Relaxed structures: P63/mmc MoSe2(0001) on I4/mmm Sr4P2O(001)

12 cells of MoSe2(0001) on 5 of Sr4P2O(001), with [11-20] along [1-10]; the film is strained by +2.5% and −1.4% in the plane and −0.1% along its normal. The learned potential PET-MAD placed the film on the substrate, for up to three pairs of terminations. DFT then relaxed up to 6 Å on each side of the interface, with the rest of the substrate held and the rest of the film rigid, and the same atoms of each slab alone.

The interface (48 Mo, 15 O, 30 P, 96 Se and 60 Sr atoms), relaxed in r2SCAN+rVV10:
249
Lattice="4.796 4.796 0 -14.3879 9.592 0 0 0 61.44" pbc="T T F"
Sr 0.003 0.01 6.943
Sr -4.793 4.806 6.943
Sr 0.003 4.805 6.943
Sr -9.589 9.601 6.943
Sr -4.793 9.601 6.943
P -2.405 2.393 7.509
P 2.391 2.393 7.509
P -7.201 7.189 7.509
P -2.405 7.189 7.509
P -7.201 11.985 7.509
O -4.797 4.795 9.536
O -0.001 4.795 9.536
O 4.795 4.795 9.536
O -9.593 9.591 9.536
O -4.797 9.591 9.536
Sr -0.003 2.398 9.656
Sr -2.399 4.796 9.652
Sr 2.397 4.796 9.652
Sr -9.595 7.194 9.656
Sr -4.799 7.194 9.656
Sr -0.003 7.194 9.656
Sr -11.991 9.592 9.652
Sr -7.195 9.592 9.652
Sr -2.399 9.592 9.652
Sr -9.595 11.99 9.656
P -2.398 2.398 11.863
P 2.398 2.398 11.863
P -7.194 7.194 11.863
P -2.398 7.194 11.863
P -7.194 11.99 11.863
Sr 0 0 12.5
Sr -4.796 4.796 12.5
Sr 0 4.796 12.5
Sr -9.592 9.592 12.5
Sr -4.796 9.592 12.5
Sr -2.398 2.398 14.891
Sr 2.398 2.398 14.891
Sr -7.194 7.194 14.891
Sr -2.398 7.194 14.891
Sr -7.194 11.99 14.891
P 0 0 15.527
P -4.796 4.796 15.527
P 0 4.796 15.527
P -9.592 9.592 15.527
P -4.796 9.592 15.527
O -2.398 2.398 17.682
Sr 0 2.398 17.682
O 2.398 2.398 17.682
Sr -7.194 4.796 17.682
Sr -2.398 4.796 17.682
Sr 2.398 4.796 17.682
Sr -9.592 7.194 17.682
O -7.194 7.194 17.682
Sr -4.796 7.194 17.682
O -2.398 7.194 17.682
Sr 0 7.194 17.682
Sr -11.99 9.592 17.682
Sr -7.194 9.592 17.682
Sr -9.592 11.99 17.682
O -7.194 11.99 17.682
P 0 0 19.837
P -4.796 4.796 19.837
P 0 4.796 19.837
P -9.592 9.592 19.837
P -4.796 9.592 19.837
Sr -2.398 2.398 20.473
Sr 2.398 2.398 20.473
Sr -7.194 7.194 20.473
Sr -2.398 7.194 20.473
Sr -7.194 11.99 20.473
Sr 0 0 22.865
Sr -4.796 4.796 22.865
Sr 0 4.796 22.865
Sr -9.592 9.592 22.865
Sr -4.796 9.592 22.865
P -2.398 2.398 23.501
P 2.398 2.398 23.501
P -7.194 7.194 23.501
P -2.398 7.194 23.501
P -7.194 11.99 23.501
O -9.59 14.385 25.527
Sr -2.376 4.78 25.629
O 0.013 4.782 25.647
Sr 0.002 7.174 25.638
Sr -12.005 9.6 25.637
Sr -9.603 12.003 25.621
Sr 0.016 2.383 25.679
Sr 2.411 4.789 25.665
Sr -9.594 7.199 25.68
O -9.604 9.601 25.697
Sr -7.204 9.589 25.657
Sr -4.793 7.19 25.939
Sr -7.193 4.799 25.98
O -4.771 4.771 25.988
O -4.814 9.604 26.033
P -2.312 2.308 27.794
P -11.977 11.992 27.78
P -7.286 12.068 27.781
P -2.229 7.016 27.867
P -7.345 7.358 27.867
Sr -9.667 9.689 28.365
Sr -4.428 4.467 28.493
Sr 0.046 4.757 28.458
Sr -9.57 14.316 28.529
Sr -5.135 9.855 28.564
Se 1.187 3.419 31.349
Se -1.222 1.034 31.364
Se -2.018 4.251 31.374
Se -8.402 5.811 31.442
Se 0.359 6.63 31.377
Se -2.822 7.429 31.409
Se -5.995 8.219 31.439
Se -9.182 8.992 31.431
Se -12.384 9.804 31.357
Se -6.788 11.395 31.407
Se -9.991 12.197 31.355
Se -5.239 5.051 31.467
Mo -0.668 2.885 33.015
Mo -3.856 3.672 33.045
Mo 1.724 5.274 33.015
Mo -11.07 8.458 33.05
Mo -11.859 11.674 33.003
Mo -9.459 14.066 33.018
Mo -1.484 6.092 33.059
Mo -4.643 6.899 33.103
Mo -7.847 7.667 33.081
Mo -2.289 9.248 33.1
Mo -5.468 10.075 33.112
Mo -8.648 10.882 33.051
Se -1.212 1.024 34.66
Se 1.189 3.418 34.662
Se -2 4.211 34.689
Se -5.194 5.006 34.72
Se -8.402 5.824 34.75
Se 0.399 6.609 34.687
Se -9.215 9.026 34.702
Se -12.411 9.83 34.67
Se -6.823 11.431 34.731
Se -10.018 12.223 34.672
Se -2.797 7.406 34.761
Se -6.01 8.218 34.754
Se -0.634 2.843 37.98
Se -3.831 3.642 37.98
Se 1.764 5.241 37.98
Se -1.433 6.04 37.98
Se -4.63 6.84 37.98
Se -7.828 7.639 37.98
Se -11.025 8.438 37.98
Se -2.232 9.238 37.98
Se -5.43 10.037 37.98
Se -8.627 10.836 37.98
Se -11.824 11.636 37.98
Se -9.426 14.034 37.98
Mo -1.175 0.987 39.634
Mo 1.223 3.385 39.634
Mo -1.975 4.184 39.634
Mo -5.172 4.984 39.634
Mo -8.369 5.783 39.634
Mo 0.423 6.582 39.634
Mo -2.774 7.382 39.634
Mo -5.971 8.181 39.634
Mo -9.169 8.98 39.634
Mo -12.366 9.78 39.634
Mo -6.771 11.379 39.634
Mo -9.968 12.178 39.634
Se -0.634 2.843 41.289
Se -3.831 3.642 41.289
Se 1.764 5.241 41.289
Se -1.433 6.04 41.289
Se -4.63 6.839 41.289
Se -7.828 7.639 41.289
Se -11.025 8.438 41.289
Se -2.232 9.237 41.289
Se -5.43 10.037 41.289
Se -8.627 10.836 41.289
Se -11.824 11.635 41.289
Se -9.426 14.033 41.289
Se -1.15 1.009 44.54
Se 1.248 3.407 44.54
Se -1.949 4.206 44.54
Se -5.146 5.005 44.54
Se -8.344 5.805 44.54
Se 0.449 6.604 44.54
Se -2.748 7.403 44.54
Se -5.946 8.203 44.54
Se -9.143 9.002 44.54
Se -12.34 9.801 44.54
Se -6.745 11.4 44.54
Se -9.942 12.199 44.54
Mo -0.609 2.864 46.195
Mo -3.806 3.663 46.195
Mo 1.789 5.262 46.195
Mo -1.408 6.061 46.195
Mo -4.605 6.86 46.195
Mo -7.803 7.66 46.195
Mo -11 8.459 46.195
Mo -2.207 9.258 46.195
Mo -5.405 10.058 46.195
Mo -8.602 10.857 46.195
Mo -11.799 11.656 46.195
Mo -9.401 14.054 46.195
Se -1.15 1.009 47.849
Se 1.248 3.407 47.849
Se -1.95 4.206 47.849
Se -5.147 5.005 47.849
Se -8.344 5.805 47.849
Se 0.448 6.604 47.849
Se -2.749 7.403 47.849
Se -5.946 8.203 47.849
Se -9.144 9.002 47.849
Se -12.341 9.801 47.849
Se -6.746 11.4 47.849
Se -9.943 12.199 47.849
Se -0.615 2.855 51.142
Se -3.813 3.654 51.142
Se 1.783 5.253 51.142
Se -1.415 6.052 51.142
Se -4.612 6.852 51.142
Se -7.809 7.651 51.142
Se -11.007 8.45 51.142
Se -2.214 9.249 51.142
Se -5.411 10.049 51.142
Se -8.609 10.848 51.142
Se -11.806 11.648 51.142
Se -9.408 14.045 51.142
Mo -1.157 1.001 52.786
Mo 1.241 3.399 52.786
Mo -1.956 4.199 52.786
Mo -5.154 4.998 52.786
Mo -8.351 5.797 52.786
Mo 0.442 6.596 52.786
Mo -2.756 7.396 52.786
Mo -5.953 8.195 52.786
Mo -9.15 8.994 52.786
Mo -12.348 9.794 52.786
Mo -6.752 11.392 52.786
Mo -9.95 12.192 52.786
Se -0.613 2.856 54.436
Se -3.81 3.655 54.436
Se 1.785 5.254 54.436
Se -1.412 6.053 54.436
Se -4.61 6.853 54.436
Se -7.807 7.652 54.436
Se -11.004 8.451 54.436
Se -2.212 9.251 54.436
Se -5.409 10.05 54.436
Se -8.606 10.849 54.436
Se -11.804 11.649 54.436
Se -9.406 14.047 54.436

The strained slab of P63/mmc MoSe2(0001) alone (48 Mo and 96 Se atoms), relaxed in r2SCAN+rVV10:
144
Lattice="4.796 4.796 0 -14.3879 9.592 0 0 0 38.4" pbc="T T F"
Se -1.222 1.023 7.693
Se 1.176 3.421 7.693
Se -2.021 4.22 7.693
Se -5.218 5.019 7.693
Se -8.415 5.818 7.693
Se 0.377 6.618 7.693
Se -2.82 7.417 7.693
Se -6.018 8.216 7.693
Se -9.215 9.016 7.693
Se -12.412 9.815 7.693
Se -6.817 11.414 7.693
Se -10.015 12.213 7.693
Mo -0.679 2.878 9.343
Mo -3.876 3.677 9.343
Mo 1.719 5.276 9.343
Mo -1.478 6.075 9.343
Mo -4.675 6.874 9.343
Mo -7.873 7.673 9.343
Mo -11.07 8.473 9.343
Mo -2.277 9.272 9.343
Mo -5.475 10.072 9.343
Mo -8.672 10.871 9.343
Mo -11.87 11.671 9.343
Mo -9.472 14.068 9.343
Se -1.222 1.022 10.994
Se 1.176 3.42 10.994
Se -2.021 4.22 10.994
Se -5.218 5.019 10.994
Se -8.415 5.818 10.993
Se 0.377 6.618 10.994
Se -2.82 7.417 10.994
Se -6.018 8.216 10.993
Se -9.215 9.015 10.993
Se -12.412 9.815 10.993
Se -6.817 11.414 10.993
Se -10.014 12.213 10.993
Se -0.674 2.86 14.274
Se -3.871 3.659 14.274
Se 1.724 5.258 14.274
Se -1.473 6.057 14.274
Se -4.671 6.857 14.274
Se -7.868 7.656 14.274
Se -11.065 8.455 14.274
Se -2.273 9.255 14.274
Se -5.47 10.054 14.274
Se -8.667 10.853 14.274
Se -11.865 11.653 14.274
Se -9.467 14.051 14.274
Mo -1.216 1.004 15.929
Mo 1.182 3.402 15.929
Mo -2.015 4.202 15.929
Mo -5.212 5.001 15.929
Mo -8.41 5.8 15.929
Mo 0.383 6.599 15.929
Mo -2.814 7.399 15.929
Mo -6.012 8.198 15.929
Mo -9.209 8.998 15.929
Mo -12.406 9.797 15.929
Mo -6.811 11.396 15.929
Mo -10.008 12.195 15.929
Se -0.674 2.86 17.584
Se -3.871 3.659 17.584
Se 1.724 5.258 17.584
Se -1.473 6.057 17.584
Se -4.671 6.856 17.584
Se -7.868 7.656 17.584
Se -11.065 8.455 17.584
Se -2.273 9.254 17.584
Se -5.47 10.053 17.584
Se -8.667 10.853 17.584
Se -11.865 11.652 17.584
Se -9.467 14.05 17.584
Se -1.19 1.026 20.835
Se 1.208 3.424 20.835
Se -1.989 4.223 20.835
Se -5.187 5.022 20.835
Se -8.384 5.822 20.835
Se 0.409 6.621 20.835
Se -2.789 7.42 20.835
Se -5.986 8.22 20.835
Se -9.183 9.019 20.835
Se -12.381 9.818 20.835
Se -6.785 11.417 20.835
Se -9.983 12.216 20.835
Mo -0.649 2.881 22.489
Mo -3.846 3.68 22.489
Mo 1.749 5.279 22.489
Mo -1.448 6.078 22.489
Mo -4.646 6.877 22.489
Mo -7.843 7.677 22.489
Mo -11.04 8.476 22.489
Mo -2.248 9.275 22.489
Mo -5.445 10.075 22.489
Mo -8.642 10.874 22.489
Mo -11.84 11.673 22.489
Mo -9.442 14.071 22.489
Se -1.191 1.026 24.144
Se 1.207 3.424 24.144
Se -1.99 4.223 24.144
Se -5.187 5.022 24.144
Se -8.385 5.822 24.144
Se 0.408 6.621 24.144
Se -2.789 7.42 24.144
Se -5.987 8.22 24.144
Se -9.184 9.019 24.144
Se -12.381 9.818 24.144
Se -6.786 11.417 24.144
Se -9.983 12.216 24.144
Se -0.656 2.872 27.437
Se -3.853 3.671 27.437
Se 1.742 5.27 27.437
Se -1.455 6.069 27.437
Se -4.652 6.869 27.437
Se -7.85 7.668 27.437
Se -11.047 8.467 27.437
Se -2.254 9.267 27.437
Se -5.452 10.066 27.437
Se -8.649 10.865 27.437
Se -11.846 11.665 27.437
Se -9.448 14.062 27.437
Mo -1.198 1.018 29.081
Mo 1.2 3.416 29.081
Mo -1.997 4.215 29.081
Mo -5.194 5.015 29.081
Mo -8.391 5.814 29.081
Mo 0.401 6.613 29.081
Mo -2.796 7.413 29.081
Mo -5.993 8.212 29.081
Mo -9.191 9.011 29.081
Mo -12.388 9.811 29.081
Mo -6.793 11.409 29.081
Mo -9.99 12.209 29.081
Se -0.654 2.873 30.73
Se -3.851 3.672 30.73
Se 1.744 5.271 30.73
Se -1.453 6.07 30.73
Se -4.65 6.87 30.73
Se -7.847 7.669 30.73
Se -11.045 8.468 30.73
Se -2.252 9.268 30.73
Se -5.449 10.067 30.73
Se -8.647 10.866 30.73
Se -11.844 11.666 30.73
Se -9.446 14.064 30.73
